Relaxed structures from a DFT study of CO adsorbed on Mo(110) precovered with 5.3 C per nm²

They can include metastable forms and reference structures, such as a clean host or a free molecule. Learned potentials proposed many of the starting structures, and made any amorphous part.

A slab (C6Mo64), relaxed in rev-vdW-DF2 with the first 32 atoms held:
70
Lattice="10.9074 0 0 -3.6358 10.2836 0 0 0 22.5" pbc="T T F"
Mo 0 0 6
Mo 2.727 0 6
Mo 5.454 0 6
Mo 8.181 0 6
Mo -0.909 2.571 6
Mo 1.818 2.571 6
Mo 4.545 2.571 6
Mo 7.272 2.571 6
Mo -1.818 5.142 6
Mo 0.909 5.142 6
Mo 3.636 5.142 6
Mo 6.363 5.142 6
Mo -2.727 7.713 6
Mo 0 7.713 6
Mo 2.727 7.713 6
Mo 5.454 7.713 6
Mo 0.909 1.285 8.226
Mo 3.636 1.285 8.226
Mo 6.363 1.285 8.226
Mo 9.089 1.285 8.226
Mo 0 3.856 8.226
Mo 2.727 3.856 8.226
Mo 5.454 3.856 8.226
Mo 8.181 3.856 8.226
Mo -0.909 6.427 8.226
Mo 1.818 6.427 8.226
Mo 4.545 6.427 8.226
Mo 7.272 6.427 8.226
Mo -1.818 8.998 8.226
Mo 0.909 8.998 8.226
Mo 3.636 8.998 8.226
Mo 6.363 8.998 8.226
Mo 2.722 0.003 10.399
Mo -0.909 2.571 10.434
Mo 0.903 5.145 10.399
Mo 6.368 5.138 10.399
Mo -2.727 7.713 10.433
Mo 4.55 10.28 10.399
Mo 0 0 10.478
Mo 5.454 0 10.547
Mo 1.806 2.548 10.467
Mo 4.545 2.571 10.521
Mo 7.284 2.594 10.467
Mo -1.818 5.142 10.477
Mo 3.636 5.141 10.547
Mo -0.012 7.69 10.467
Mo 2.727 7.713 10.521
Mo 5.465 7.736 10.467
Mo 3.621 0.833 12.684
Mo 0.807 1.281 12.704
Mo 9.076 1.26 12.655
Mo 6.379 1.776 12.73
Mo 2.709 3.364 12.731
Mo 0.012 3.881 12.654
Mo 8.281 3.86 12.704
Mo 5.468 4.308 12.683
Mo 1.803 5.975 12.683
Mo -1.011 6.424 12.704
Mo 7.259 6.402 12.655
Mo 4.562 6.919 12.731
Mo 0.892 8.506 12.731
Mo -1.806 9.023 12.655
Mo 6.463 9.001 12.704
Mo 3.649 9.449 12.684
C 3.635 5.141 12.95
C 5.454 -0.001 12.954
C 4.544 2.571 13.168
C 2.727 7.712 13.171
C -0.91 2.571 13.776
C -2.727 7.712 13.777

A slab (C6Mo64), relaxed in rev-vdW-DF2 with the first 32 atoms held:
70
Lattice="10.9074 0 0 -3.6358 10.2836 0 0 0 22.5" pbc="T T F"
Mo 0 0 6
Mo 2.727 0 6
Mo 5.454 0 6
Mo 8.181 0 6
Mo -0.909 2.571 6
Mo 1.818 2.571 6
Mo 4.545 2.571 6
Mo 7.272 2.571 6
Mo -1.818 5.142 6
Mo 0.909 5.142 6
Mo 3.636 5.142 6
Mo 6.363 5.142 6
Mo -2.727 7.713 6
Mo 0 7.713 6
Mo 2.727 7.713 6
Mo 5.454 7.713 6
Mo 0.909 1.285 8.226
Mo 3.636 1.285 8.226
Mo 6.363 1.285 8.226
Mo 9.089 1.285 8.226
Mo 0 3.856 8.226
Mo 2.727 3.856 8.226
Mo 5.454 3.856 8.226
Mo 8.181 3.856 8.226
Mo -0.909 6.427 8.226
Mo 1.818 6.427 8.226
Mo 4.545 6.427 8.226
Mo 7.272 6.427 8.226
Mo -1.818 8.998 8.226
Mo 0.909 8.998 8.226
Mo 3.636 8.998 8.226
Mo 6.363 8.998 8.226
Mo 2.734 0.028 10.407
Mo 5.413 0.015 10.45
Mo 6.369 5.124 10.374
Mo 0.921 5.152 10.433
Mo -2.715 7.7 10.428
Mo -0.021 7.66 10.402
Mo 8.147 0.02 10.474
Mo 1.803 2.572 10.466
Mo 4.532 2.586 10.536
Mo 7.28 2.594 10.45
Mo 9.999 2.558 10.494
Mo -1.8 5.118 10.47
Mo 3.659 5.172 10.525
Mo 2.73 7.738 10.478
Mo 5.484 7.713 10.488
Mo 7.267 10.276 10.486
Mo 0.782 1.304 12.608
Mo 8.276 3.737 12.583
Mo 7.297 6.305 12.638
Mo 1.881 6.359 12.594
Mo -1.717 9.014 12.618
Mo 6.288 1.61 12.69
Mo 2.694 3.564 12.68
Mo 0.142 4.133 12.674
Mo 5.458 4.379 12.676
Mo -1.001 6.454 12.716
Mo 0.747 8.672 12.652
Mo 8.864 0.81 12.802
Mo 3.604 0.893 12.775
Mo 4.686 7.12 12.829
Mo 3.243 9.26 12.796
C 4.517 2.659 12.931
C 3.666 5.358 12.909
Mo 6.721 8.893 12.857
C 9.951 2.486 12.981
C 5.271 0.013 13.562
C -2.584 7.605 13.746
C 4.986 9.128 13.76

A slab (C6Mo64), relaxed in rev-vdW-DF2 with the first 32 atoms held:
70
Lattice="10.9074 0 0 -3.6358 10.2836 0 0 0 22.5" pbc="T T F"
Mo 0 0 6
Mo 2.727 0 6
Mo 5.454 0 6
Mo 8.181 0 6
Mo -0.909 2.571 6
Mo 1.818 2.571 6
Mo 4.545 2.571 6
Mo 7.272 2.571 6
Mo -1.818 5.142 6
Mo 0.909 5.142 6
Mo 3.636 5.142 6
Mo 6.363 5.142 6
Mo -2.727 7.713 6
Mo 0 7.713 6
Mo 2.727 7.713 6
Mo 5.454 7.713 6
Mo 0.909 1.285 8.226
Mo 3.636 1.285 8.226
Mo 6.363 1.285 8.226
Mo 9.089 1.285 8.226
Mo 0 3.856 8.226
Mo 2.727 3.856 8.226
Mo 5.454 3.856 8.226
Mo 8.181 3.856 8.226
Mo -0.909 6.427 8.226
Mo 1.818 6.427 8.226
Mo 4.545 6.427 8.226
Mo 7.272 6.427 8.226
Mo -1.818 8.998 8.226
Mo 0.909 8.998 8.226
Mo 3.636 8.998 8.226
Mo 6.363 8.998 8.226
Mo 8.19 0.023 10.413
Mo 1.809 2.548 10.413
Mo 7.306 2.59 10.423
Mo 0.931 5.098 10.429
Mo 5.432 7.757 10.428
Mo -0.943 10.265 10.422
Mo 10.897 0.004 10.466
Mo -0.898 2.568 10.465
Mo 4.559 2.585 10.537
Mo -1.816 5.141 10.454
Mo 3.655 5.146 10.514
Mo 6.358 5.169 10.478
Mo 0.003 7.687 10.475
Mo 2.707 7.709 10.515
Mo 8.177 7.713 10.454
Mo 1.804 10.27 10.536
Mo 3.587 0.817 12.637
Mo 6.411 1.754 12.638
Mo -0.957 6.343 12.605
Mo 7.319 6.511 12.608
Mo 0.895 1.209 12.7
Mo 9.102 1.363 12.698
Mo 2.693 3.439 12.684
Mo -0.037 3.824 12.662
Mo 8.123 3.973 12.714
Mo 1.83 5.974 12.709
Mo 4.535 6.879 12.705
Mo -1.76 8.881 12.714
Mo 6.4 9.033 12.662
Mo 3.669 9.418 12.684
Mo 5.417 4.372 12.82
Mo 0.946 8.482 12.815
C 4.55 2.576 12.871
C 1.811 10.279 12.878
C 3.615 5.141 13.314
C 2.748 7.714 13.304
C 9.545 2.922 13.823
C -3.181 9.933 13.823

A slab (C6Mo64), relaxed in rev-vdW-DF2 with the first 32 atoms held:
70
Lattice="10.9074 0 0 -3.6358 10.2836 0 0 0 22.5" pbc="T T F"
Mo 0 0 6
Mo 2.727 0 6
Mo 5.454 0 6
Mo 8.181 0 6
Mo -0.909 2.571 6
Mo 1.818 2.571 6
Mo 4.545 2.571 6
Mo 7.272 2.571 6
Mo -1.818 5.142 6
Mo 0.909 5.142 6
Mo 3.636 5.142 6
Mo 6.363 5.142 6
Mo -2.727 7.713 6
Mo 0 7.713 6
Mo 2.727 7.713 6
Mo 5.454 7.713 6
Mo 0.909 1.285 8.226
Mo 3.636 1.285 8.226
Mo 6.363 1.285 8.226
Mo 9.089 1.285 8.226
Mo 0 3.856 8.226
Mo 2.727 3.856 8.226
Mo 5.454 3.856 8.226
Mo 8.181 3.856 8.226
Mo -0.909 6.427 8.226
Mo 1.818 6.427 8.226
Mo 4.545 6.427 8.226
Mo 7.272 6.427 8.226
Mo -1.818 8.998 8.226
Mo 0.909 8.998 8.226
Mo 3.636 8.998 8.226
Mo 6.363 8.998 8.226
Mo -0.901 2.559 10.443
Mo 0.863 5.132 10.444
Mo 9.068 5.141 10.383
Mo 6.37 5.202 10.405
Mo -0.019 7.709 10.448
Mo 5.426 7.705 10.416
Mo -0.916 10.266 10.448
Mo 0.011 0.004 10.485
Mo 8.197 0.01 10.46
Mo 1.871 2.547 10.487
Mo 4.59 2.562 10.457
Mo 7.276 2.577 10.459
Mo 3.628 5.112 10.474
Mo 2.688 7.672 10.525
Mo 8.173 7.732 10.469
Mo 1.838 10.262 10.543
Mo 9.217 1.287 12.618
Mo 8.133 3.967 12.588
Mo 4.466 6.495 12.579
Mo 7.302 6.479 12.607
Mo 3.725 1.026 12.664
Mo -0.307 3.89 12.681
Mo 5.701 4.194 12.718
Mo -1.04 6.444 12.664
Mo 6.222 8.764 12.657
Mo -1.946 9.241 12.715
Mo 3.667 9.289 12.666
Mo 6.453 1.693 12.795
Mo 1.161 1.79 12.824
Mo 3.182 3.673 12.821
Mo 1.657 5.756 12.791
Mo 0.88 8.493 12.797
C 2.7 7.506 12.909
C 1.861 10.228 12.868
C 0.011 0.149 13.084
C 4.764 2.576 13.57
C 1.4 3.788 13.704
C -0.785 8.021 13.817

A slab (C7Mo64O), relaxed in rev-vdW-DF2 with the first 32 atoms held:
72
Lattice="10.9074 0 0 -3.6358 10.2836 0 0 0 22.5" pbc="T T F"
Mo 0 0 6
Mo 2.727 0 6
Mo 5.454 0 6
Mo 8.181 0 6
Mo -0.909 2.571 6
Mo 1.818 2.571 6
Mo 4.545 2.571 6
Mo 7.272 2.571 6
Mo -1.818 5.142 6
Mo 0.909 5.142 6
Mo 3.636 5.142 6
Mo 6.363 5.142 6
Mo -2.727 7.713 6
Mo 0 7.713 6
Mo 2.727 7.713 6
Mo 5.454 7.713 6
Mo 0.909 1.285 8.226
Mo 3.636 1.285 8.226
Mo 6.363 1.285 8.226
Mo 9.089 1.285 8.226
Mo 0 3.856 8.226
Mo 2.727 3.856 8.226
Mo 5.454 3.856 8.226
Mo 8.181 3.856 8.226
Mo -0.909 6.427 8.226
Mo 1.818 6.427 8.226
Mo 4.545 6.427 8.226
Mo 7.272 6.427 8.226
Mo -1.818 8.998 8.226
Mo 0.909 8.998 8.226
Mo 3.636 8.998 8.226
Mo 6.363 8.998 8.226
Mo -0.897 2.56 10.437
Mo 9.069 5.147 10.383
Mo 6.373 5.195 10.402
Mo 5.426 7.7 10.414
Mo -0.917 10.271 10.439
Mo 4.558 10.278 10.447
Mo 0.009 0.005 10.505
Mo 1.864 2.545 10.497
Mo 4.588 2.561 10.454
Mo 7.285 2.559 10.472
Mo 0.865 5.132 10.45
Mo 3.628 5.113 10.47
Mo -2.731 7.722 10.468
Mo -0.015 7.717 10.456
Mo 2.688 7.671 10.531
Mo 1.833 10.263 10.549
Mo -0.273 3.891 12.65
Mo 8.143 3.983 12.575
Mo 4.474 6.489 12.578
Mo 7.301 6.471 12.615
Mo 6.234 8.748 12.643
Mo 3.725 1.019 12.657
Mo 9.22 1.272 12.734
Mo 5.696 4.189 12.703
Mo -1.026 6.428 12.661
Mo -1.926 9.225 12.702
Mo 3.676 9.277 12.655
Mo 6.45 1.691 12.829
Mo 1.17 1.78 12.838
Mo 3.18 3.665 12.81
Mo 1.67 5.752 12.806
Mo 0.892 8.477 12.812
C 1.859 10.221 12.83
C 2.709 7.5 12.929
C 0.034 0.127 13.07
C 4.758 2.57 13.567
C 1.414 3.779 13.715
C -0.786 8 13.819
C 8.415 2.076 14.398
O 8.132 2.413 15.493

A slab (C7Mo64O), relaxed in rev-vdW-DF2 with the first 32 atoms held:
72
Lattice="10.9074 0 0 -3.6358 10.2836 0 0 0 22.5" pbc="T T F"
Mo 0 0 6
Mo 2.727 0 6
Mo 5.454 0 6
Mo 8.181 0 6
Mo -0.909 2.571 6
Mo 1.818 2.571 6
Mo 4.545 2.571 6
Mo 7.272 2.571 6
Mo -1.818 5.142 6
Mo 0.909 5.142 6
Mo 3.636 5.142 6
Mo 6.363 5.142 6
Mo -2.727 7.713 6
Mo 0 7.713 6
Mo 2.727 7.713 6
Mo 5.454 7.713 6
Mo 0.909 1.285 8.226
Mo 3.636 1.285 8.226
Mo 6.363 1.285 8.226
Mo 9.089 1.285 8.226
Mo 0 3.856 8.226
Mo 2.727 3.856 8.226
Mo 5.454 3.856 8.226
Mo 8.181 3.856 8.226
Mo -0.909 6.427 8.226
Mo 1.818 6.427 8.226
Mo 4.545 6.427 8.226
Mo 7.272 6.427 8.226
Mo -1.818 8.998 8.226
Mo 0.909 8.998 8.226
Mo 3.636 8.998 8.226
Mo 6.363 8.998 8.226
Mo 7.292 2.564 10.409
Mo -1.797 5.112 10.381
Mo 6.402 5.148 10.429
Mo 3.661 5.173 10.414
Mo -0.011 7.713 10.442
Mo 8.178 7.706 10.442
Mo 2.694 7.752 10.419
Mo 2.696 0.003 10.471
Mo 5.427 0.012 10.521
Mo 8.177 0.024 10.469
Mo -0.889 2.53 10.461
Mo 1.825 2.56 10.474
Mo 4.55 2.615 10.547
Mo 0.957 5.154 10.512
Mo 5.418 7.715 10.488
Mo 7.261 10.241 10.499
Mo 9.15 1.189 12.565
Mo -0.097 3.871 12.594
Mo 8.205 3.878 12.566
Mo -0.864 6.301 12.649
Mo 3.47 9.147 12.646
Mo 3.598 0.966 12.666
Mo 6.395 1.738 12.662
Mo 2.854 3.872 12.659
Mo 7.499 6.366 12.662
Mo 3.911 6.492 12.724
Mo -2.015 9.095 12.694
Mo 5.616 4.504 12.793
Mo 0.769 8.523 12.825
Mo 6.019 8.511 12.814
C 5.404 0.008 12.869
Mo 1.042 1.606 12.862
C 4.599 2.737 12.897
C 7.145 10.212 12.978
C 2.359 7.496 13.514
C 5.726 6.511 13.597
C -0.899 7.875 13.833
Mo 1.468 5.717 13.879
C 1.309 3.243 14.107
O 2.132 3.954 14.865

A slab (C7Mo64O), relaxed in rev-vdW-DF2 with the first 32 atoms held:
72
Lattice="10.9074 0 0 -3.6358 10.2836 0 0 0 22.5" pbc="T T F"
Mo 0 0 6
Mo 2.727 0 6
Mo 5.454 0 6
Mo 8.181 0 6
Mo -0.909 2.571 6
Mo 1.818 2.571 6
Mo 4.545 2.571 6
Mo 7.272 2.571 6
Mo -1.818 5.142 6
Mo 0.909 5.142 6
Mo 3.636 5.142 6
Mo 6.363 5.142 6
Mo -2.727 7.713 6
Mo 0 7.713 6
Mo 2.727 7.713 6
Mo 5.454 7.713 6
Mo 0.909 1.285 8.226
Mo 3.636 1.285 8.226
Mo 6.363 1.285 8.226
Mo 9.089 1.285 8.226
Mo 0 3.856 8.226
Mo 2.727 3.856 8.226
Mo 5.454 3.856 8.226
Mo 8.181 3.856 8.226
Mo -0.909 6.427 8.226
Mo 1.818 6.427 8.226
Mo 4.545 6.427 8.226
Mo 7.272 6.427 8.226
Mo -1.818 8.998 8.226
Mo 0.909 8.998 8.226
Mo 3.636 8.998 8.226
Mo 6.363 8.998 8.226
Mo 2.721 0.017 10.447
Mo 1.849 2.57 10.431
Mo 7.303 2.564 10.402
Mo -1.804 5.103 10.409
Mo 0.898 5.111 10.362
Mo -2.716 7.715 10.448
Mo 5.447 0.002 10.543
Mo 8.187 0.032 10.454
Mo -0.89 2.553 10.456
Mo 4.59 2.61 10.519
Mo 3.636 5.168 10.474
Mo 6.387 5.151 10.474
Mo -0.007 7.73 10.501
Mo 2.689 7.742 10.455
Mo 5.418 7.737 10.489
Mo 7.266 10.27 10.518
Mo 9.153 1.206 12.618
Mo 2.812 3.816 12.577
Mo 8.218 3.866 12.634
Mo 1.604 6.092 12.638
Mo 3.601 1.008 12.654
Mo 1.046 1.582 12.684
Mo 6.385 1.809 12.652
Mo -0.088 3.821 12.69
Mo -0.913 6.32 12.682
Mo 7.508 6.385 12.663
Mo -1.972 9.12 12.696
Mo 3.529 9.272 12.684
Mo 4.128 6.651 12.797
Mo 6.088 8.555 12.819
C 5.421 0.072 12.884
C 4.587 2.791 12.919
Mo 5.613 4.541 12.884
Mo 0.806 8.589 12.976
C 7.174 10.235 12.953
C 2.53 7.68 13.581
C 5.857 6.566 13.762
C -0.929 7.92 13.866
C -0.912 2.811 14.249
O 9.585 2.29 15.242

A slab (C7Mo64O), relaxed in rev-vdW-DF2 with the first 32 atoms held:
72
Lattice="10.9074 0 0 -3.6358 10.2836 0 0 0 22.5" pbc="T T F"
Mo 0 0 6
Mo 2.727 0 6
Mo 5.454 0 6
Mo 8.181 0 6
Mo -0.909 2.571 6
Mo 1.818 2.571 6
Mo 4.545 2.571 6
Mo 7.272 2.571 6
Mo -1.818 5.142 6
Mo 0.909 5.142 6
Mo 3.636 5.142 6
Mo 6.363 5.142 6
Mo -2.727 7.713 6
Mo 0 7.713 6
Mo 2.727 7.713 6
Mo 5.454 7.713 6
Mo 0.909 1.285 8.226
Mo 3.636 1.285 8.226
Mo 6.363 1.285 8.226
Mo 9.089 1.285 8.226
Mo 0 3.856 8.226
Mo 2.727 3.856 8.226
Mo 5.454 3.856 8.226
Mo 8.181 3.856 8.226
Mo -0.909 6.427 8.226
Mo 1.818 6.427 8.226
Mo 4.545 6.427 8.226
Mo 7.272 6.427 8.226
Mo -1.818 8.998 8.226
Mo 0.909 8.998 8.226
Mo 3.636 8.998 8.226
Mo 6.363 8.998 8.226
Mo 4.575 2.549 10.415
Mo -0.903 2.569 10.431
Mo 7.296 2.574 10.4
Mo 0.844 5.145 10.413
Mo 3.614 5.118 10.431
Mo 9.048 5.145 10.391
Mo 0.025 0.011 10.509
Mo 8.223 0.011 10.451
Mo 1.865 2.565 10.484
Mo 6.313 5.146 10.532
Mo -2.732 7.734 10.471
Mo -0.009 7.719 10.453
Mo 2.717 7.683 10.527
Mo 5.466 7.714 10.473
Mo -0.894 10.277 10.456
Mo 1.856 10.274 10.525
Mo 9.245 1.29 12.589
Mo 8.087 3.948 12.618
Mo 4.456 6.389 12.639
Mo 3.788 1.08 12.658
Mo 6.486 1.791 12.71
Mo -0.253 3.881 12.657
Mo 1.704 5.772 12.731
Mo -0.982 6.411 12.657
Mo 7.378 6.432 12.655
Mo -1.87 9.229 12.659
Mo 3.71 9.3 12.656
C 5.567 0.006 12.81
Mo 1.256 1.803 12.804
Mo 3.417 3.773 12.763
Mo 0.916 8.538 12.785
Mo 6.227 8.765 12.805
C 2.735 7.524 12.894
C 0.069 0.159 12.967
C 1.539 3.809 13.547
C 4.869 2.642 13.608
Mo 5.872 4.439 13.823
C -0.721 8.002 13.8
C 5.972 6.399 14.319
O 6.587 7.531 14.533

A slab (C6Mo64), relaxed in rev-vdW-DF2 with the first 32 atoms held:
70
Lattice="10.9074 0 0 -3.6358 10.2836 0 0 0 22.5" pbc="T T F"
Mo 0 0 6
Mo 2.727 0 6
Mo 5.454 0 6
Mo 8.181 0 6
Mo -0.909 2.571 6
Mo 1.818 2.571 6
Mo 4.545 2.571 6
Mo 7.272 2.571 6
Mo -1.818 5.142 6
Mo 0.909 5.142 6
Mo 3.636 5.142 6
Mo 6.363 5.142 6
Mo -2.727 7.713 6
Mo 0 7.713 6
Mo 2.727 7.713 6
Mo 5.454 7.713 6
Mo 0.909 1.285 8.226
Mo 3.636 1.285 8.226
Mo 6.363 1.285 8.226
Mo 9.089 1.285 8.226
Mo 0 3.856 8.226
Mo 2.727 3.856 8.226
Mo 5.454 3.856 8.226
Mo 8.181 3.856 8.226
Mo -0.909 6.427 8.226
Mo 1.818 6.427 8.226
Mo 4.545 6.427 8.226
Mo 7.272 6.427 8.226
Mo -1.818 8.998 8.226
Mo 0.909 8.998 8.226
Mo 3.636 8.998 8.226
Mo 6.363 8.998 8.226
Mo 4.569 2.544 10.413
Mo -0.901 2.575 10.435
Mo 7.3 2.575 10.393
Mo 0.851 5.148 10.417
Mo 3.616 5.122 10.431
Mo 9.062 5.147 10.384
Mo 5.438 7.703 10.428
Mo 0.033 0.019 10.503
Mo 8.218 0.012 10.45
Mo 1.864 2.57 10.497
Mo 6.321 5.144 10.504
Mo -0.012 7.718 10.454
Mo 2.712 7.683 10.542
Mo 8.163 7.718 10.493
Mo -0.898 10.268 10.479
Mo 1.86 10.275 10.521
Mo 3.803 1.159 12.649
Mo 9.254 1.326 12.592
Mo 8.056 3.997 12.649
Mo 7.256 6.452 12.623
Mo 6.491 1.845 12.709
Mo -0.247 3.913 12.659
Mo 1.706 5.814 12.735
Mo -1.021 6.421 12.667
Mo 4.507 6.416 12.659
Mo 6.234 8.772 12.673
Mo -1.911 9.232 12.688
Mo 3.699 9.339 12.664
C 5.565 0.053 12.826
Mo 1.257 1.828 12.834
Mo 3.403 3.813 12.769
Mo 0.907 8.573 12.776
C 2.749 7.554 12.898
C 0.05 0.184 13.003
C 4.918 2.768 13.623
C 1.541 3.842 13.561
C -0.714 8.017 13.794
Mo 5.915 4.471 13.911
